Relaxed surfaces of ZnAsSnSb (R3m)

Miller indices refer to the conventional cell with roughly a = 4.3 Å, c = 21.4 Å. A slab's termination, or an adsorbate's site, needn't be the most stable one. Unless it was free, the lattice is the bulk crystal's, which may come from another functional.

A (0001) slab (2 As, 2 Sb, 2 Sn and 2 Zn atoms), relaxed in r2SCAN+rVV10 with the first 4 atoms held:
8
Lattice="4.3212 0 0 -2.1606 3.7423 0 0 0 25.683" pbc="T T F"
Sb 2.161 1.247 10.998
Zn 0 2.495 11.589
As 0 2.495 14.094
Sn 0 0 15.176
As 0 0 7.077
Sn 2.161 1.247 8.181
Sb 0 0 18.009
Zn 2.161 1.247 18.057

A (01-12) slab (4 As, 4 Sb, 4 Sn and 4 Zn atoms), relaxed in r2SCAN+rVV10 with the first 8 atoms held:
16
Lattice="4.3212 0 0 0 7.3883 0 0 0 25.822" pbc="T T F"
Sn 0 2.375 10.7
Zn 2.161 5.966 10.662
As 2.161 0.936 11.509
Sb 0 4.989 11.637
Sn 2.161 1.112 14.222
Zn 0 4.702 14.185
As 0 7.061 15.031
Sb 2.161 3.725 15.16
Sn 2.161 3.291 6.81
Zn 0 7.217 7.796
Sb 2.161 5.878 8.046
As 0 2.21 8.099
Sn 0 0.069 17.668
Zn 2.161 4.139 17.836
Sb 0 2.807 18.244
As 2.161 6.364 18.764

A (10-14) slab (5 As, 5 Sb, 5 Sn and 5 Zn atoms), relaxed in r2SCAN+rVV10 with the first 8 atoms held:
20
Lattice="4.3212 0 0 0 8.5592 0 0 0 28.0863" pbc="T T F"
Sb 0 6.488 11.603
As 0 1.899 11.825
Sn 0 4.232 13.221
Zn 0 8.422 13.285
Sb 2.161 0.11 14.643
As 2.161 4.08 14.865
Zn 2.161 2.045 16.326
Sn 2.161 6.414 16.262
Sn 0 0.478 7.265
Zn 0 3.09 7.785
Sb 2.161 4.323 8.435
As 2.161 8.396 8.802
Sn 2.161 2.075 10.206
Zn 2.161 6.323 10.16
As 0 6.066 17.745
Sb 0 2.178 17.894
Sn 0 8.254 19.261
Zn 0 4.265 19.464
Sb 2.161 5.067 20.774
As 2.161 7.698 20.793

A (11-23) slab (7 As, 7 Sb, 7 Sn and 7 Zn atoms), relaxed in r2SCAN+rVV10 with the first 10 atoms held:
28
Lattice="7.3883 0 0 1.2637 7.3771 0 0 0 28.5479" pbc="T T F"
As 2.2 7.217 12.01
Sn 2.375 2.124 12.331
Sb 4.989 1.677 13.155
Zn 5.966 4.04 13.33
As 0.936 3.636 14.073
Sn 2.375 5.921 14.394
Sb 4.989 5.473 15.218
Zn 4.702 0.46 15.393
As 7.061 0.056 16.137
Sn 1.112 2.341 16.457
Sn 3.239 1.925 7.793
As 3.738 6.649 7.864
Zn 0.331 0.117 8.005
Sb 5.894 1.563 8.837
Zn 7.261 3.549 9.657
As 2.275 3.341 9.992
Sn 3.619 5.684 10.285
Sb 6.243 5.351 11.124
Zn 5.994 0.366 11.158
Sb 3.699 1.818 17.314
Zn 4.531 4.3 17.507
As 7.042 4.001 18.08
Sn 1.145 6.236 18.534
Sb 3.666 5.574 19.645
Zn 4.053 1.395 19.824
Sn 0.471 2.438 20.023
As 6.238 0.423 20.479
Sb 2.791 3.332 21.277
